Relaxed surfaces of ZnGa2O4 (P4122)

Miller indices refer to the conventional cell with roughly a = 5.9 Å, c = 8.3 Å. A slab's termination, or an adsorbate's site, needn't be the most stable one. Unless it was free, the lattice is the bulk crystal's, which may come from another functional.

A (110) slab (24 Ga, 48 O and 12 Zn atoms), relaxed in r2SCAN:
84
Lattice="8.2869 0 0 0 8.3221 0 0 0 26.5223" pbc="T T F"
Ga 7.963 0.458 7.57
O 6.412 1.298 7.558
O 1.447 0.936 7.765
O 8.143 7.07 7.941
O 4.158 7.372 7.904
Zn 4.417 0.898 7.999
O 8.163 3.286 8.026
O 6.294 5.071 8
O 4.386 2.807 8.13
Ga 6.235 3.175 8.131
Zn 2.213 7.295 8.085
Ga 8.231 5.184 8.185
O 1.811 5.373 8.176
Ga 5.159 6.219 8.955
Ga 1.029 2.244 9.06
Ga 4.122 3.063 10.034
O 4.062 5.088 10.041
O 4.113 1.088 10.132
O 8.227 1.062 10.134
O 6.143 3.071 10.088
O 2.171 3.222 10.093
O 0.036 5.205 10.134
Ga 2.09 5.26 10.061
O 2.052 7.243 10.15
Zn 8.286 7.284 10.117
Zn 6.136 1.019 10.223
O 6.185 7.301 10.165
Ga 7.225 4.14 11.184
Ga 3.095 8.321 11.225
O 4.155 3.099 12.073
O 2.053 5.206 12.063
O 6.295 0.929 12.245
Ga 8.275 1.063 12.175
O 8.264 3.007 12.213
Zn 2.068 3.163 12.207
Zn 4.133 5.147 12.176
O 6.203 5.287 12.213
Ga 6.192 7.232 12.162
O 8.167 7.382 12.2
O 1.951 1.055 12.282
O 4.229 7.262 12.286
Ga 1.013 6.248 13.211
Ga 5.157 2.057 13.255
O 0.086 1.043 14.18
O 6.094 7.25 14.184
O 2.151 7.376 14.221
O 4.023 0.923 14.266
Ga 2.048 1.074 14.304
O 2.059 3.018 14.253
Zn 8.277 3.158 14.29
Zn 6.212 5.142 14.259
O 4.12 5.298 14.253
Ga 4.132 7.242 14.291
O 6.196 3.099 14.403
O 0.012 5.206 14.393
Ga 7.239 8.306 15.241
Ga 3.081 4.165 15.282
Zn 1.993 7.286 16.243
O 2.042 1.005 16.3
Zn 4.143 1.021 16.349
O 6.196 1.062 16.316
O 4.179 3.1 16.332
O 4.083 7.243 16.332
O 8.257 7.217 16.334
Ga 6.234 3.045 16.405
O 8.206 3.217 16.425
O 6.315 5.083 16.373
O 2 5.235 16.378
Ga 8.266 5.242 16.432
Ga 5.173 6.062 17.406
Ga 1.016 2.086 17.511
O 5.954 2.932 18.29
Ga 4.087 3.121 18.281
Ga 2.092 5.13 18.335
O 0.243 5.498 18.336
Zn 6.357 1.01 18.381
O 4.019 5.019 18.44
O 4 1.235 18.525
O 2.151 3.234 18.466
Zn 0.273 7.407 18.467
O 0.015 0.933 18.562
O 5.59 7.369 18.701
O 2.268 7.007 18.908
Ga 3.82 7.848 18.896

A (001) slab (32 Ga, 64 O and 16 Zn atoms), relaxed in r2SCAN:
112
Lattice="8.3221 0 0 0 8.3221 0 0 0 30.5139" pbc="T T F"
O 0.882 7.064 7.427
O 7.248 0.985 7.92
O 5.059 2.829 7.928
O 1.153 3.26 7.854
Zn 7.205 7.225 7.915
O 5.24 7.457 7.88
Ga 1.755 0.138 7.965
O 3.251 1.052 8.042
Zn 3.176 3.25 7.953
O 2.985 5.254 8.006
Ga 5.341 1.015 8.082
Ga 1.088 5.162 8.092
O 7.532 5.293 8.143
Ga 8.226 2.272 8.794
Ga 4.19 6.317 8.902
O 1.144 0.923 9.632
Zn 5.185 3.224 9.869
O 5.275 5.246 10.017
Ga 7.236 5.238 9.991
O 5.13 1.029 10.054
Ga 3.189 1.116 10.11
O 3.115 3.017 10.143
O 7.284 3.223 10.118
O 0.997 5.249 10.075
O 7.297 7.207 10.141
O 3.055 7.413 10.103
Zn 0.925 7.249 10.307
Ga 2.062 4.153 11.135
Ga 6.228 8.32 11.137
O 7.281 5.09 12.032
O 3.079 0.936 12.059
O 7.347 1.125 12.122
O 5.308 3.101 12.135
Ga 7.26 3.085 12.093
Zn 5.173 5.141 12.097
O 3.13 5.304 12.147
Ga 3.126 7.246 12.135
O 0.952 3.075 12.228
O 5.101 7.278 12.239
Zn 1.039 1.002 12.267
O 1.148 7.295 12.266
Ga 4.18 2.052 13.167
Ga 8.295 6.163 13.199
O 7.393 3.114 14.111
O 3.234 7.281 14.136
Zn 7.313 1.018 14.233
Ga 1.061 3.102 14.23
O 3.029 3.11 14.186
Zn 3.176 5.163 14.221
O 5.223 5.292 14.227
Ga 5.233 7.247 14.215
O 7.192 7.277 14.202
O 5.214 0.939 14.293
O 1.05 1.139 14.3
O 1.05 5.093 14.312
Ga 6.307 4.167 15.235
Ga 2.146 8.316 15.279
O 5.211 3.022 16.214
O 1.052 3.222 16.221
O 5.211 7.391 16.202
Ga 5.222 1.059 16.284
O 7.19 1.051 16.328
Zn 3.152 3.143 16.281
Ga 1.071 5.236 16.299
O 3.031 5.206 16.312
O 1.062 7.192 16.287
Zn 7.337 7.32 16.293
O 3.232 1.047 16.402
O 7.395 5.202 16.377
Ga 0.019 2.109 17.347
Ga 4.134 6.32 17.315
Zn 5.2 3.159 18.247
O 5.309 5.188 18.248
O 5.113 1.087 18.286
O 0.94 5.205 18.275
O 1.147 1.06 18.379
Ga 3.099 1.076 18.42
O 3.186 3.036 18.392
Ga 7.287 5.237 18.379
O 7.291 7.179 18.367
Zn 1.012 7.342 18.417
O 7.24 3.225 18.455
O 3.12 7.393 18.482
Ga 6.223 0.008 19.379
Ga 2.067 4.163 19.377
Zn 5.086 5.234 20.207
O 3.123 0.938 20.396
O 7.276 1.144 20.371
Ga 7.35 3.046 20.404
O 7.216 5.07 20.411
O 3.136 5.276 20.373
O 5.158 7.234 20.439
O 0.969 3.132 20.46
O 1.114 7.237 20.497
Ga 3.075 7.246 20.523
Zn 1.024 0.937 20.644
O 5.305 3.238 20.881
Ga 0.029 6.167 21.612
Ga 4.065 1.889 21.72
Ga 1.18 3.146 22.432
O 3.371 7.191 22.371
Ga 5.249 7.321 22.422
O 7.412 3.109 22.472
Ga 5.916 4.023 22.549
O 7.146 7.229 22.508
Zn 7.337 0.911 22.561
O 0.898 1.332 22.586
O 3.087 3.176 22.594
O 1.079 5.026 22.634
Zn 3.044 5.258 22.599
O 5.314 0.901 22.66
O 5.043 5.419 23.087

A (210) slab (32 Ga, 64 O and 16 Zn atoms), relaxed in r2SCAN:
112
Lattice="8.2869 0 0 0 13.1585 0 0 0 24.5682" pbc="T T F"
O 4.245 0.974 6.85
O 8.054 0.958 7.068
Zn 6.17 1.051 7.118
O 5.963 3.044 7.472
O 2.043 9.376 7.495
Zn 3.853 9.445 7.62
O 5.772 9.467 7.613
Ga 4.09 2.7 7.742
O 2.117 2.906 7.693
Ga 0.245 2.574 7.814
O 0.008 4.409 8.088
Ga 3.517 13.055 8.154
O 8.08 11.273 8.317
O 3.988 4.447 8.436
O 4.242 11.409 8.422
Ga 6.384 4.509 8.537
Ga 2.062 4.645 8.547
Ga 6.207 11.078 8.452
Ga 1.028 9.936 8.839
Ga 8.276 13.104 8.821
O 1.997 6.454 8.906
O 6.264 13.072 8.909
O 6.436 6.363 8.951
Zn 0.1 6.676 8.98
O 1.928 13.095 9.03
Zn 6.087 8.359 9.207
O 4.041 1.613 9.403
O 0.109 1.785 9.535
O 8.191 8.571 9.617
O 4.087 8.627 9.656
Zn 2.091 1.998 9.887
O 1.988 3.972 10.346
Ga 3.036 7.24 10.266
Ga 4.091 10.459 10.349
O 2.117 10.603 10.333
O 6.046 10.555 10.281
Ga 5.227 0.517 10.376
Zn 4.046 4.053 10.413
O 6.074 4.136 10.359
O 0.057 12.526 10.844
Ga 6.165 5.96 11.013
O 8.159 6.021 11.01
O 4.006 12.379 10.986
Ga 2.011 12.463 10.981
O 4.164 5.972 11.078
Zn 8.224 1.373 11.523
O 6.255 7.818 11.508
Ga 8.208 7.969 11.506
Ga 7.232 11.204 11.559
O 2.062 1.163 11.666
O 6.166 1.323 11.707
Ga 0.951 4.678 11.732
O 1.889 7.856 11.653
Zn 6.17 3.303 12.233
O 4.078 9.89 12.213
O 4.072 3.377 12.316
O 8.216 9.781 12.252
Zn 2.027 9.855 12.335
O 8.222 3.269 12.355
Ga 5.094 8.481 12.836
O 6.033 5.302 12.916
O 2.022 11.835 12.861
O 6.205 11.995 12.902
Ga 3.088 1.954 13.01
Zn 4.081 11.785 13.046
Ga 4.064 5.189 13.062
O 2.112 5.34 13.06
O 0.021 7.186 13.491
Ga 6.154 0.695 13.588
O 8.15 0.78 13.582
O 4.016 7.137 13.558
Ga 2.021 7.199 13.556
O 4.2 0.632 13.725
O 6.261 2.555 14.235
Ga 8.234 2.7 14.219
O 1.93 9.022 14.209
Zn 8.189 9.105 14.155
O 6.131 9.186 14.223
Ga 1.083 12.641 14.193
O 1.902 2.603 14.287
Ga 7.179 5.918 14.302
Zn 6.234 11.16 14.681
O 8.23 4.532 14.912
O 4.048 4.588 14.951
O 4.252 11.374 15.033
O 8.185 11.545 15.165
Zn 1.944 4.8 15.361
O 6.072 0.063 15.538
Zn 4.244 6.483 15.588
O 2.292 6.796 15.617
O 2.121 0.086 15.659
Ga 4.133 0.054 15.747
Ga 5.171 3.222 15.73
O 6.14 6.704 15.662
Ga 6.205 8.513 16.021
Ga 2.24 8.65 16.031
O 0.098 1.749 16.146
Ga 2.064 2.08 16.116
O 8.132 8.712 16.133
O 3.937 1.885 16.251
Ga 7.66 0.104 16.414
O 4.152 8.749 16.48
Ga 8.234 10.458 16.826
Ga 4.388 10.585 16.755
Zn 7.996 3.713 16.948
O 6.26 10.252 16.875
O 1.628 3.692 16.955
O 6.186 3.782 17.073
O 1.819 10.114 17.096
Zn 2.026 12.107 17.45
O 3.911 12.2 17.5
O 0.102 12.184 17.718

A (112) slab (32 Ga, 64 O and 16 Zn atoms), relaxed in r2SCAN:
112
Lattice="8.3221 0 0 0 11.7444 0 0 0 25.7809" pbc="T T F"
O 1.181 6.432 7.002
O 4.757 6.618 7.043
O 0.951 9.869 6.999
Zn 7.476 9.548 7.12
O 5.509 9.562 7.203
Ga 2.921 6.609 7.291
Ga 5.242 8.008 8.273
O 7.116 2.291 8.415
Zn 5.316 5.266 8.422
Ga 0.045 6.491 8.419
O 7.212 7.949 8.446
Ga 2.025 9.601 8.384
O 3.258 2.108 8.502
O 7.236 5.033 8.504
O 3.237 5.08 8.451
O 3.166 8.088 8.485
Ga 5.139 10.767 8.595
O 3.274 11.007 8.554
O 7.076 11.067 8.584
Zn 5.194 2.196 8.679
Ga 7.999 0.805 8.888
Ga 2.381 3.608 8.926
Ga 3.095 0.652 9.829
Ga 7.258 3.693 9.819
O 5.102 0.589 9.88
O 1.153 0.725 9.907
O 5.202 6.688 9.898
O 5.233 9.419 9.924
Zn 7.3 9.41 9.92
O 0.939 3.659 10.013
O 5.274 3.709 9.961
O 1.013 9.446 10.032
O 1.095 6.544 10.089
Zn 3.227 6.636 10.06
O 7.28 2.169 11.212
Ga 6.186 0.663 11.449
O 3.115 2.03 11.353
O 3.021 5.046 11.394
O 7.392 5.007 11.354
Ga 1.059 5.1 11.449
Ga 6.281 6.548 11.389
Ga 1.064 8.046 11.373
Ga 4.149 9.524 11.421
Zn 1.008 10.961 11.396
O 3.107 11.101 11.403
Zn 1.002 2.139 11.505
Ga 4.18 3.592 11.479
O 3.017 8.055 11.534
O 7.388 8.065 11.533
O 7.278 10.908 11.518
Zn 7.3 3.582 12.845
O 1.04 3.708 12.848
O 1.068 6.561 12.768
O 0.922 9.411 12.839
O 1.132 0.673 12.876
Ga 3.097 0.659 12.881
O 5.083 0.748 12.941
O 5.201 6.45 12.933
Zn 3.139 6.576 12.936
O 5.293 9.485 12.905
Ga 7.258 9.499 12.9
O 5.229 3.597 13.013
O 3.227 2.093 14.248
O 7.178 2.103 14.247
Ga 5.22 5.058 14.332
Ga 0.019 6.566 14.302
Zn 5.163 8.019 14.276
Ga 2.025 9.495 14.332
O 3.117 10.994 14.263
Ga 8.31 0.635 14.36
Ga 5.225 2.112 14.408
Ga 2.12 3.61 14.392
O 7.182 5.112 14.387
O 3.231 5.152 14.427
O 7.276 8.129 14.428
O 7.268 10.802 14.378
Zn 5.169 10.942 14.385
O 3.119 7.989 14.569
O 5.174 0.712 15.749
Zn 7.388 3.522 15.72
O 5.256 3.614 15.692
O 1.112 6.45 15.82
O 5.1 6.499 15.768
O 1.072 0.739 15.857
Zn 3.139 0.749 15.861
O 1.041 3.47 15.883
O 5.314 9.433 15.874
O 0.94 9.569 15.901
Ga 3.097 6.465 15.962
Ga 7.256 9.506 15.952
Ga 6.542 6.55 16.854
Ga 3.838 9.354 16.892
Zn 1.033 7.962 17.101
O 2.915 10.836 17.197
O 7.435 10.895 17.227
Ga 0.978 11.135 17.186
O 7.327 2.07 17.296
O 3.051 2.209 17.335
O 3.075 5.125 17.277
O 7.398 5.078 17.33
O 7.419 8.05 17.279
Ga 6.186 0.557 17.397
Ga 4.206 3.668 17.362
Zn 1.155 4.892 17.359
O 2.955 7.867 17.365
Ga 1.081 2.15 17.507
Ga 7.082 3.55 18.49
O 1.348 0.596 18.578
Zn 3.315 0.61 18.661
O 0.596 3.54 18.738
O 5.112 0.289 18.782
O 5.342 3.726 18.779

A (110) slab (48 Ga, 96 O and 24 Zn atoms), relaxed in r2SCAN with the first 60 atoms held:
168
Lattice="8.3221 0 0 0 16.5739 0 0 0 26.4232" pbc="T T F"
Ga 6.192 3.108 11.131
Ga 2.13 7.251 11.131
Ga 6.192 11.395 11.131
Ga 2.13 15.538 11.131
Zn 7.322 0 12.131
Zn 1 2.072 12.131
O 3.113 2.163 12.07
O 5.209 8.196 12.07
Zn 7.322 8.287 12.131
Zn 1 10.359 12.131
O 3.113 10.45 12.07
O 5.209 16.483 12.07
Ga 3.092 4.143 12.2
O 1.129 4.164 12.181
O 5.1 4.235 12.179
O 3.222 6.124 12.179
Ga 5.23 6.215 12.2
O 7.193 6.195 12.181
Ga 3.092 12.43 12.2
O 1.129 12.451 12.181
O 5.1 12.522 12.179
O 3.222 14.411 12.179
Ga 5.23 14.502 12.2
O 7.193 14.482 12.181
O 7.272 2.092 12.261
O 1.05 8.266 12.261
O 7.272 10.379 12.261
O 1.05 16.553 12.261
Ga 4.161 1.036 13.162
Ga 4.161 9.323 13.162
Ga 0 5.179 13.261
Ga 0 13.466 13.261
Ga 1.069 0 14.223
O 3.032 0.021 14.242
O 7.383 0.091 14.244
O 0.939 1.981 14.244
O 5.291 2.051 14.242
Ga 7.253 2.072 14.223
O 3.111 4.123 14.163
O 5.211 6.236 14.163
Ga 1.069 8.287 14.223
O 3.032 8.308 14.242
O 7.383 8.378 14.244
O 0.939 10.268 14.244
O 5.291 10.338 14.242
Ga 7.253 10.359 14.223
O 3.111 12.41 14.163
O 5.211 14.523 14.163
Zn 5.161 4.143 14.292
Zn 3.161 6.215 14.292
Zn 5.161 12.43 14.292
Zn 3.161 14.502 14.292
O 7.274 4.052 14.353
O 1.048 6.306 14.353
O 7.274 12.339 14.353
O 1.048 14.593 14.353
Ga 2.031 3.108 15.292
Ga 6.291 7.251 15.292
Ga 2.031 11.395 15.292
Ga 6.291 15.538 15.292
O 7.48 2.08 7.806
O 0.842 8.279 7.806
O 7.48 10.366 7.806
O 0.842 16.567 7.806
O 5.344 4.107 7.914
O 2.978 6.252 7.914
O 5.344 12.394 7.914
O 2.978 14.539 7.914
O 5.348 0.229 8.029
O 2.975 1.843 8.029
Zn 5.102 2.186 7.983
O 0.805 4.149 7.986
O 7.517 6.21 7.986
Zn 3.22 8.172 7.983
O 5.347 8.516 8.029
O 2.974 10.13 8.029
Zn 5.103 10.474 7.983
O 0.805 12.435 7.987
O 7.517 14.497 7.987
Zn 3.22 16.459 7.983
Ga 7.228 4.142 8.129
Ga 1.094 6.217 8.129
Ga 7.228 12.429 8.128
Ga 1.095 14.504 8.128
Ga 7.291 0.053 8.166
Ga 1.032 2.018 8.167
Ga 7.291 8.34 8.167
Ga 1.032 10.306 8.166
Ga 4.161 5.179 8.955
Ga 4.161 13.466 8.955
O 7.251 4.141 10.04
O 1.071 6.218 10.04
O 7.25 12.428 10.04
O 1.072 14.505 10.04
O 3.229 0.07 10.089
O 5.093 2.002 10.089
Ga 3.136 2.078 10.082
O 1.23 2.155 10.05
O 3.17 4.067 10.117
Zn 1.031 4.175 10.143
Zn 7.291 6.183 10.143
O 5.152 6.292 10.117
O 7.092 8.204 10.05
Ga 5.187 8.281 10.082
O 3.229 8.357 10.089
O 5.093 10.289 10.089
O 1.23 10.442 10.05
Ga 3.135 10.365 10.082
O 3.17 12.354 10.117
Zn 1.031 12.462 10.143
Zn 7.291 14.47 10.143
O 5.152 14.578 10.117
O 7.093 16.491 10.05
Ga 5.187 16.568 10.082
Zn 5.127 2.112 16.278
O 7.18 2.256 16.284
O 0.962 4.241 16.329
Ga 7.253 4.178 16.334
O 7.361 6.118 16.329
Ga 1.069 6.181 16.334
O 1.142 8.102 16.284
Zn 3.195 8.246 16.278
Zn 5.13 10.401 16.275
O 7.172 10.543 16.287
O 0.959 12.524 16.327
Ga 7.245 12.472 16.337
O 7.363 14.409 16.327
Ga 1.077 14.461 16.337
O 1.15 16.389 16.287
Zn 3.192 16.531 16.275
O 3.117 2.106 16.382
O 5.287 4.212 16.417
O 3.035 6.146 16.417
O 5.205 8.253 16.382
O 3.115 10.391 16.382
O 5.284 12.501 16.416
O 3.038 14.432 16.416
O 5.207 16.542 16.382
Ga 4.161 5.179 17.554
Ga 4.161 13.466 17.558
Ga 0.939 0.017 18.191
Ga 7.27 2.061 18.21
Ga 1.052 8.297 18.21
Ga 7.383 10.342 18.191
Ga 3.052 2.122 18.285
Ga 5.271 8.236 18.285
Ga 3.155 10.407 18.293
Ga 5.167 16.525 18.293
O 3.166 0.245 18.426
O 5.265 1.84 18.427
O 7.519 3.98 18.369
Zn 1.148 4.229 18.429
Zn 7.174 6.129 18.429
O 0.803 6.379 18.369
O 3.057 8.519 18.427
O 5.157 10.114 18.426
O 7.511 12.272 18.361
Zn 1.151 12.5 18.424
Zn 7.171 14.432 18.424
O 0.811 14.661 18.361
O 7.318 0.192 18.556
O 1.064 1.872 18.558
O 3.066 3.984 18.569
O 5.256 6.375 18.569
O 7.258 8.487 18.558
O 1.004 10.167 18.556
O 3.066 12.269 18.57
O 5.256 14.663 18.57
